Relaxed structures from a DFT study of HfCp2Me2 adsorbed on hydroxylated monoclinic HfO2(-111), with 2.3 terminal OH and 2.3 bridging OH per nm²

They can include metastable forms and reference structures, such as a clean host or a free molecule. Learned potentials proposed many of the starting structures, and made any amorphous part.

A slab (C12H28Hf37O78), relaxed in r2SCAN+rVV10 with the first 45 atoms held:
155
Lattice="11.8704 0 0 -4.9449 11.0328 0 0 0 32" pbc="T T F"
H 5.751 0.775 5.004
H 0.148 4.439 5
H 6.411 8.122 5.001
O 6.536 0.742 5.556
O 0.933 4.409 5.553
O 7.196 8.091 5.554
H 7.313 2.317 5.789
H 1.708 5.995 5.787
H -3.897 9.674 5.787
O 7.827 3.063 6.194
O 2.221 6.74 6.193
O -3.384 10.418 6.194
O 10.59 0.437 6.717
O 4.985 4.115 6.717
O -0.62 7.793 6.717
O 4.18 0.523 6.891
O -1.425 4.201 6.891
O 4.84 7.878 6.891
O 1.743 1.992 7.309
Hf 9.5 2.307 7.263
O 8.008 5.67 7.308
Hf 3.895 5.984 7.263
O 2.403 9.348 7.307
Hf -1.71 9.662 7.263
Hf 6.26 0.164 7.485
O 8.253 0.694 7.528
Hf 3.756 2.563 7.468
Hf 0.655 3.841 7.484
O 2.648 4.372 7.528
Hf -1.849 6.241 7.467
Hf 6.92 7.519 7.484
O -2.957 8.05 7.527
Hf 4.416 9.918 7.467
Hf 0.508 0.409 7.787
Hf 6.774 4.087 7.787
Hf 1.168 7.764 7.787
O 5.817 2.115 8.188
O 0.213 5.793 8.187
O 6.478 9.47 8.187
O -0.555 2.245 8.378
O 5.71 5.923 8.378
O 0.104 9.6 8.378
O 8.502 3.201 8.729
O 2.897 6.879 8.728
O -2.708 10.556 8.728
O 3.7 2.768 9.434
O -1.903 6.448 9.438
O 4.359 10.121 9.433
O 6.615 0.146 9.784
O 1.005 3.833 9.792
O 7.278 7.502 9.791
O 0.204 0.302 9.941
O 6.471 3.976 9.938
O 0.865 7.653 9.94
Hf 5.493 1.977 10.293
Hf -0.119 5.659 10.306
Hf 6.154 9.332 10.293
Hf 5.997 5.955 10.539
Hf 0.394 9.631 10.546
O 4.227 0.414 10.613
Hf -0.27 2.284 10.568
O -1.383 4.09 10.615
O 4.883 7.768 10.61
O 9.627 1.677 10.681
O 4.017 5.36 10.673
O -1.581 9.037 10.68
Hf -2.699 10.854 10.746
Hf 8.517 3.487 10.754
Hf 2.905 7.172 10.751
Hf 8.36 0.114 10.983
Hf 2.754 3.799 10.983
Hf -2.839 7.474 10.995
O 1.771 1.803 11.341
O 8.037 5.465 11.353
O 2.432 9.146 11.355
O 7.237 1.947 11.503
O 1.625 5.629 11.52
O -3.971 9.311 11.501
O 4.555 3.007 11.844
O 5.207 10.353 11.841
O -1.051 6.673 11.875
O -0.28 2.553 12.603
O 5.977 6.214 12.567
O 0.391 9.898 12.575
O 8.814 3.502 12.933
O 3.2 7.2 12.921
O -2.4 10.89 12.905
O 2.436 3.666 13.081
O -3.188 7.35 13.082
O 3.082 11.007 13.082
Hf 1.476 1.682 13.49
Hf 7.731 5.353 13.482
Hf 2.132 9.035 13.511
O 5.609 1.397 13.745
O 6.258 8.742 13.747
Hf 7.6 1.921 13.799
Hf 4.503 3.211 13.805
O -0.01 5.07 13.847
Hf 1.982 5.604 13.805
Hf -3.618 9.294 13.785
Hf 5.156 10.559 13.803
Hf -1.12 6.902 13.857
O 0.244 0.091 13.983
O 6.513 3.774 14.012
Hf 5.003 7.145 14.03
O 0.91 7.453 14.007
Hf -0.598 10.831 14.027
Hf -1.272 3.458 14.127
O 9.673 1.528 14.399
O 4.066 5.248 14.416
O -1.551 8.952 14.385
O -2.376 5.35 14.508
O 3.279 1.663 14.564
O 3.922 9.014 14.579
O 0.513 2.671 15.08
O 6.694 6.403 15.095
O 1.078 10.074 15.105
H 7.209 7.179 15.45
H 1.025 3.419 15.473
H 1.595 10.82 15.503
O -3.887 8.71 15.731
O 7.333 1.376 15.751
O 1.77 5.013 15.762
H 8.162 1.307 16.233
H 2.626 4.947 16.195
H -3.048 8.648 16.199
H -0.91 4.203 16.332
H 9.19 3.75 16.393
H -0.339 6.521 16.407
H -2.116 6.865 16.359
C 10.161 3.687 16.887
C -1.215 6.86 16.982
H 10.461 2.658 17.077
H 7.406 5.566 17.071
H -1.006 7.881 17.312
H 0.969 3.557 17.913
H 1.347 6.193 18.017
C 7.766 5.559 18.091
Hf -1.624 5.255 18.518
H 8.217 7.701 18.458
H 7.66 3.407 18.632
C 0.645 4.208 18.71
C 0.849 5.602 18.768
C 8.202 6.685 18.822
C 7.902 4.42 18.916
C -0.086 3.823 19.862
C 0.243 6.083 19.954
H -0.409 2.82 20.102
C 8.628 6.243 20.097
C 8.433 4.837 20.156
H 0.213 7.114 20.278
C -0.314 4.98 20.639
H -2.858 6.865 20.892
H 8.65 4.199 21
H -0.846 5.02 21.577

A slab (C12H28Hf37O78), relaxed in r2SCAN+rVV10 with the first 45 atoms held:
155
Lattice="11.8704 0 0 -4.9449 11.0328 0 0 0 32" pbc="T T F"
H 5.751 0.775 5.004
H 0.148 4.439 5
H 6.411 8.122 5.001
O 6.536 0.742 5.556
O 0.933 4.409 5.553
O 7.196 8.091 5.554
H 7.313 2.317 5.789
H 1.708 5.995 5.787
H -3.897 9.674 5.787
O 7.827 3.063 6.194
O 2.221 6.74 6.193
O -3.384 10.418 6.194
O 10.59 0.437 6.717
O 4.985 4.115 6.717
O -0.62 7.793 6.717
O 4.18 0.523 6.891
O -1.425 4.201 6.891
O 4.84 7.878 6.891
O 1.743 1.992 7.309
Hf 9.5 2.307 7.263
O 8.008 5.67 7.308
Hf 3.895 5.984 7.263
O 2.403 9.348 7.307
Hf -1.71 9.662 7.263
Hf 6.26 0.164 7.485
O 8.253 0.694 7.528
Hf 3.756 2.563 7.468
Hf 0.655 3.841 7.484
O 2.648 4.372 7.528
Hf -1.849 6.241 7.467
Hf 6.92 7.519 7.484
O -2.957 8.05 7.527
Hf 4.416 9.918 7.467
Hf 0.508 0.409 7.787
Hf 6.774 4.087 7.787
Hf 1.168 7.764 7.787
O 5.817 2.115 8.188
O 0.213 5.793 8.187
O 6.478 9.47 8.187
O -0.555 2.245 8.378
O 5.71 5.923 8.378
O 0.104 9.6 8.378
O 8.502 3.201 8.729
O 2.897 6.879 8.728
O -2.708 10.556 8.728
O 3.7 2.769 9.434
O -1.903 6.448 9.438
O 4.359 10.121 9.433
O 6.615 0.146 9.784
O 1.005 3.833 9.792
O 7.278 7.503 9.791
O 0.204 0.302 9.941
O 6.471 3.977 9.938
O 0.866 7.653 9.94
Hf 5.493 1.977 10.293
Hf -0.119 5.659 10.306
Hf 6.154 9.332 10.293
Hf 5.997 5.955 10.539
Hf 0.394 9.632 10.546
O 4.227 0.414 10.613
Hf -0.27 2.284 10.568
O -1.383 4.09 10.615
O 4.883 7.769 10.61
O 9.627 1.677 10.681
O 4.017 5.361 10.673
O -1.581 9.037 10.681
Hf -2.699 10.855 10.746
Hf 8.517 3.487 10.754
Hf 2.905 7.172 10.751
Hf 8.36 0.114 10.983
Hf 2.754 3.799 10.982
Hf -2.839 7.474 10.995
O 1.771 1.803 11.341
O 8.037 5.465 11.353
O 2.432 9.146 11.355
O 7.236 1.947 11.502
O 1.625 5.629 11.52
O -3.972 9.311 11.502
O 4.555 3.007 11.844
O 5.207 10.353 11.842
O -1.051 6.672 11.876
O -0.28 2.554 12.603
O 5.977 6.215 12.567
O 0.391 9.899 12.574
O 8.813 3.502 12.933
O 3.2 7.201 12.92
O -2.4 10.891 12.905
O 2.435 3.666 13.081
O -3.188 7.35 13.083
O 3.082 11.007 13.082
Hf 1.475 1.683 13.49
Hf 7.731 5.353 13.482
Hf 2.131 9.036 13.511
O 5.609 1.398 13.745
O 6.258 8.743 13.748
Hf 7.6 1.922 13.799
Hf 4.503 3.211 13.804
O -0.01 5.071 13.848
Hf 1.982 5.604 13.804
Hf -3.618 9.295 13.784
Hf 5.156 10.56 13.803
Hf -1.12 6.902 13.859
O 0.244 0.092 13.983
O 6.513 3.775 14.012
Hf 5.003 7.146 14.029
O 0.91 7.453 14.007
Hf -0.598 10.832 14.027
Hf -1.273 3.458 14.126
O 9.672 1.529 14.399
O 4.066 5.249 14.415
O -1.551 8.953 14.384
O -2.376 5.349 14.508
O 3.278 1.664 14.564
O 3.921 9.014 14.578
O 0.511 2.671 15.081
O 6.694 6.404 15.094
O 1.078 10.075 15.105
H 7.208 7.18 15.449
H 1.023 3.42 15.474
H 1.595 10.82 15.502
O -3.884 8.711 15.731
O 7.331 1.375 15.75
O 1.77 5.01 15.761
H 8.159 1.308 16.234
H 2.628 4.943 16.192
H -3.044 8.65 16.197
H -0.916 4.196 16.336
H 9.181 3.753 16.399
H -0.328 6.507 16.396
H -2.101 6.873 16.351
C 10.152 3.688 16.894
C -1.199 6.861 16.971
H 10.447 2.659 17.09
H 7.409 5.584 17.066
H -0.976 7.882 17.294
H 0.954 3.542 17.923
H 1.355 6.176 18.009
C 7.769 5.585 18.086
H 8.233 7.729 18.433
Hf -1.623 5.267 18.515
H 7.649 3.438 18.649
C 0.636 4.202 18.715
C 0.852 5.595 18.764
C 8.213 6.716 18.806
C 7.897 4.453 18.923
C -0.099 3.831 19.87
C 0.249 6.09 19.947
H -0.431 2.833 20.117
C 8.636 6.283 20.086
C 8.432 4.879 20.159
H 0.228 7.122 20.263
C -0.317 4.995 20.64
H -2.845 6.911 20.875
H 8.645 4.248 21.009
H -0.849 5.047 21.577

A slab (C12H28Hf37O78), relaxed in r2SCAN+rVV10 with the first 45 atoms held:
155
Lattice="11.8704 0 0 -4.9449 11.0328 0 0 0 32" pbc="T T F"
H 5.751 0.775 5.004
H 0.148 4.439 5
H 6.411 8.122 5.001
O 6.536 0.742 5.556
O 0.933 4.409 5.553
O 7.196 8.091 5.554
H 7.313 2.317 5.789
H 1.708 5.995 5.787
H -3.897 9.674 5.787
O 7.827 3.063 6.194
O 2.221 6.74 6.193
O -3.384 10.418 6.194
O 10.59 0.437 6.717
O 4.985 4.115 6.717
O -0.62 7.793 6.717
O 4.18 0.523 6.891
O -1.425 4.201 6.891
O 4.84 7.878 6.891
O 1.743 1.992 7.309
Hf 9.5 2.307 7.263
O 8.008 5.67 7.308
Hf 3.895 5.984 7.263
O 2.403 9.348 7.307
Hf -1.71 9.662 7.263
Hf 6.26 0.164 7.485
O 8.253 0.694 7.528
Hf 3.756 2.563 7.468
Hf 0.655 3.841 7.484
O 2.648 4.372 7.528
Hf -1.849 6.241 7.467
Hf 6.92 7.519 7.484
O -2.957 8.05 7.527
Hf 4.416 9.918 7.467
Hf 0.508 0.409 7.787
Hf 6.774 4.087 7.787
Hf 1.168 7.764 7.787
O 5.817 2.115 8.188
O 0.213 5.793 8.187
O 6.478 9.47 8.187
O -0.555 2.245 8.378
O 5.71 5.923 8.378
O 0.104 9.6 8.378
O 8.502 3.201 8.729
O 2.897 6.879 8.728
O -2.708 10.556 8.728
O 3.7 2.768 9.434
O -1.904 6.447 9.438
O 4.358 10.12 9.432
O 6.614 0.145 9.784
O 1.005 3.833 9.792
O 7.277 7.502 9.791
O 0.204 0.301 9.941
O 6.47 3.976 9.938
O 0.865 7.652 9.94
Hf 5.492 1.977 10.293
Hf -0.119 5.658 10.305
Hf 6.153 9.331 10.293
Hf 5.996 5.955 10.539
Hf 0.393 9.631 10.546
O 4.226 0.413 10.614
Hf -0.271 2.283 10.568
O -1.384 4.09 10.616
O 4.883 7.768 10.611
O 9.626 1.676 10.681
O 4.016 5.36 10.672
O -1.582 9.036 10.68
Hf -2.699 10.854 10.746
Hf 8.516 3.487 10.754
Hf 2.904 7.171 10.751
Hf 8.36 0.113 10.983
Hf 2.753 3.798 10.983
Hf -2.84 7.474 10.994
O 1.771 1.802 11.342
O 8.036 5.465 11.353
O 2.431 9.145 11.355
O 7.236 1.947 11.502
O 1.624 5.628 11.52
O -3.972 9.311 11.501
O 4.554 3.007 11.844
O 5.206 10.352 11.841
O -1.052 6.673 11.874
O -0.28 2.551 12.603
O 5.975 6.212 12.567
O 0.389 9.896 12.575
O 8.812 3.501 12.933
O 3.198 7.198 12.921
O -2.401 10.888 12.906
O 2.435 3.665 13.082
O -3.189 7.349 13.081
O 3.08 11.005 13.081
Hf 1.474 1.681 13.49
Hf 7.73 5.352 13.481
Hf 2.13 9.034 13.511
O 5.607 1.396 13.745
O 6.257 8.74 13.746
Hf 7.599 1.92 13.798
Hf 4.502 3.21 13.805
O -0.012 5.069 13.847
Hf 1.98 5.602 13.808
Hf -3.62 9.293 13.786
Hf 5.155 10.557 13.802
Hf -1.121 6.901 13.854
O 0.243 0.09 13.983
O 6.512 3.773 14.014
Hf 5.002 7.144 14.03
O 0.908 7.451 14.01
Hf -0.599 10.83 14.028
Hf -1.274 3.457 14.125
O 9.671 1.525 14.394
O 4.064 5.248 14.418
O -1.553 8.95 14.388
O -2.377 5.351 14.506
O 3.277 1.662 14.564
O 3.92 9.012 14.578
O 0.511 2.67 15.08
O 6.693 6.402 15.094
O 1.078 10.073 15.105
H 1.022 3.418 15.475
H 7.207 7.175 15.453
H 1.595 10.819 15.503
O -3.89 8.714 15.733
O 7.332 1.375 15.75
O 1.765 5.012 15.766
H 8.162 1.304 16.231
H 2.62 4.945 16.202
H -3.052 8.654 16.203
H -0.935 4.19 16.329
H 9.165 3.727 16.356
H -0.378 6.519 16.448
H -2.152 6.859 16.382
C 10.131 3.657 16.859
H 10.433 2.627 17.037
H 7.353 5.463 17.033
C -1.264 6.836 17.021
H -1.063 7.849 17.383
H 0.902 3.487 17.933
C 7.7 5.462 18.057
H 1.293 6.12 18.051
H 8.115 7.612 18.421
Hf -1.69 5.197 18.516
H 7.619 3.311 18.605
C 0.572 4.137 18.729
C 0.783 5.53 18.795
C 8.111 6.597 18.789
C 7.843 4.328 18.889
C -0.175 3.752 19.87
C 0.165 6.01 19.976
H -0.507 2.75 20.103
C 8.351 4.757 20.134
C 8.527 6.166 20.071
H 0.137 7.039 20.302
C -0.406 4.907 20.649
H -2.978 6.796 20.868
H 8.566 4.127 20.982
H -0.948 4.947 21.581

A slab (C12H28Hf37O78), relaxed in r2SCAN+rVV10 with the first 45 atoms held:
155
Lattice="11.8704 0 0 -4.9449 11.0328 0 0 0 32" pbc="T T F"
H 5.751 0.775 5.004
H 0.148 4.439 5
H 6.411 8.122 5.001
O 6.536 0.742 5.556
O 0.933 4.409 5.553
O 7.196 8.091 5.554
H 7.313 2.317 5.789
H 1.708 5.995 5.787
H -3.897 9.674 5.787
O 7.827 3.063 6.194
O 2.221 6.74 6.193
O -3.384 10.418 6.194
O 10.59 0.437 6.717
O 4.985 4.115 6.717
O -0.62 7.793 6.717
O 4.18 0.523 6.891
O -1.425 4.201 6.891
O 4.84 7.878 6.891
O 1.743 1.992 7.309
Hf 9.5 2.307 7.263
O 8.008 5.67 7.308
Hf 3.895 5.984 7.263
O 2.403 9.348 7.307
Hf -1.71 9.662 7.263
Hf 6.26 0.164 7.485
O 8.253 0.694 7.528
Hf 3.756 2.563 7.468
Hf 0.655 3.841 7.484
O 2.648 4.372 7.528
Hf -1.849 6.241 7.467
Hf 6.92 7.519 7.484
O -2.957 8.05 7.527
Hf 4.416 9.918 7.467
Hf 0.508 0.409 7.787
Hf 6.774 4.087 7.787
Hf 1.168 7.764 7.787
O 5.817 2.115 8.188
O 0.213 5.793 8.187
O 6.478 9.47 8.187
O -0.555 2.245 8.378
O 5.71 5.923 8.378
O 0.104 9.6 8.378
O 8.502 3.201 8.729
O 2.897 6.879 8.728
O -2.708 10.556 8.728
O 3.699 2.771 9.439
O -1.902 6.443 9.433
O 4.359 10.124 9.433
O 6.611 0.15 9.787
O 1.015 3.826 9.795
O 7.273 7.506 9.785
O 0.204 0.297 9.937
O 6.467 3.977 9.944
O 0.868 7.653 9.94
Hf 5.486 1.982 10.306
Hf -0.11 5.652 10.295
Hf 6.151 9.332 10.293
Hf -0.266 2.277 10.544
Hf 0.393 9.634 10.544
O 4.222 0.41 10.614
O -1.378 4.09 10.614
Hf 5.993 5.959 10.561
O 4.881 7.771 10.601
O 9.626 1.68 10.672
Hf 8.511 3.491 10.748
O 4.021 5.358 10.693
O -1.585 9.034 10.674
Hf 2.912 7.177 10.752
Hf -2.7 10.846 10.751
Hf 8.359 0.121 10.983
Hf 2.767 3.785 11.003
Hf -2.849 7.475 10.978
O 8.04 5.474 11.34
O 1.768 1.786 11.355
O 2.429 9.154 11.352
O 7.235 1.951 11.505
O 1.639 5.63 11.515
O -3.981 9.302 11.509
O -1.051 6.682 11.842
O 5.21 10.357 11.849
O 4.541 2.98 11.873
O -0.285 2.524 12.575
O 5.995 6.257 12.585
O 0.382 9.9 12.577
O 8.816 3.52 12.91
O 3.209 7.233 12.931
O -2.412 10.858 12.912
O 2.407 3.636 13.1
O -3.166 7.342 13.075
O 3.082 11.026 13.08
Hf 1.467 1.668 13.505
Hf 7.739 5.363 13.475
Hf 2.134 9.046 13.507
O -0.008 5.07 13.736
O 5.602 1.388 13.791
Hf 7.589 1.933 13.802
Hf 1.991 5.614 13.767
Hf -1.107 6.885 13.804
O 6.257 8.753 13.785
Hf -3.62 9.276 13.803
Hf 5.154 10.577 13.809
Hf 4.482 3.196 13.865
O 0.245 0.088 14.021
Hf -1.258 3.469 14.031
O 6.517 3.778 13.963
O 0.902 7.455 13.991
Hf -0.605 10.816 14.041
Hf 5 7.167 14.097
O 4.055 5.238 14.303
O 9.667 1.571 14.413
O -1.546 8.921 14.424
O 3.241 1.614 14.565
O -2.342 5.338 14.568
O 3.918 9.055 14.568
O 0.42 2.715 15.104
O 6.748 6.368 15.062
O 1.079 10.067 15.113
H 0.936 3.473 15.479
H 7.262 7.119 15.462
H 1.596 10.813 15.507
O 1.71 5.054 15.716
O -3.873 8.655 15.749
O 7.35 1.386 15.76
H 5.453 3.866 16.048
H 8.196 1.303 16.211
H 2.52 5.005 16.23
H 4.356 6.196 16.221
H -3.034 8.608 16.217
H 3.707 3.471 16.393
H 7.6 4.632 16.665
C 4.726 3.512 16.79
H 5.383 7.538 16.866
H 5.015 2.497 17.076
C 4.542 6.875 17.075
H 3.641 7.466 17.241
C 7.392 4.804 17.709
H 7.415 7.023 17.841
H 1.86 5.797 18.098
C 7.282 6.068 18.325
H 2.398 3.199 18.437
Hf 4.973 5.082 18.412
H 7.124 2.747 18.5
C 7.137 3.811 18.683
C 2.494 5.377 18.865
C 2.778 4.008 19.042
C 6.942 5.86 19.685
C 6.87 4.46 19.906
C 3.19 6.102 19.864
H 3.189 7.175 19.98
C 3.668 3.882 20.136
H 6.788 6.63 20.426
H 4.075 2.959 20.52
C 3.9 5.181 20.658
H 6.637 3.978 20.844
H 4.527 5.424 21.502

The free adsorbate (C12H16Hf), relaxed in r2SCAN+rVV10:
29
C12H16Hf
Hf 0.015 0.021 -0.128
C -2.291 -1.007 -0.094
C -1.851 -0.902 1.244
C -1.761 0.478 1.566
C -2.14 1.215 0.423
C -2.459 0.298 -0.602
H -2.442 -1.923 -0.642
H -1.642 -1.725 1.909
H -1.468 0.889 2.519
H -2.155 2.29 0.336
H -2.746 0.552 -1.611
C 2.216 0.894 0.75
C 1.482 0.399 1.851
C 1.368 -1.007 1.702
C 2.025 -1.371 0.506
C 2.541 -0.197 -0.083
H 2.459 1.928 0.562
H 1.098 0.985 2.672
H 0.877 -1.68 2.387
H 2.096 -2.367 0.098
H 3.061 -0.139 -1.027
C 0.272 1.912 -1.303
H -0.542 2.028 -2.027
H 1.214 1.888 -1.861
H 0.287 2.825 -0.698
C 0.109 -1.388 -1.868
H -0.01 -2.445 -1.604
H 1.07 -1.299 -2.385
H -0.681 -1.154 -2.59
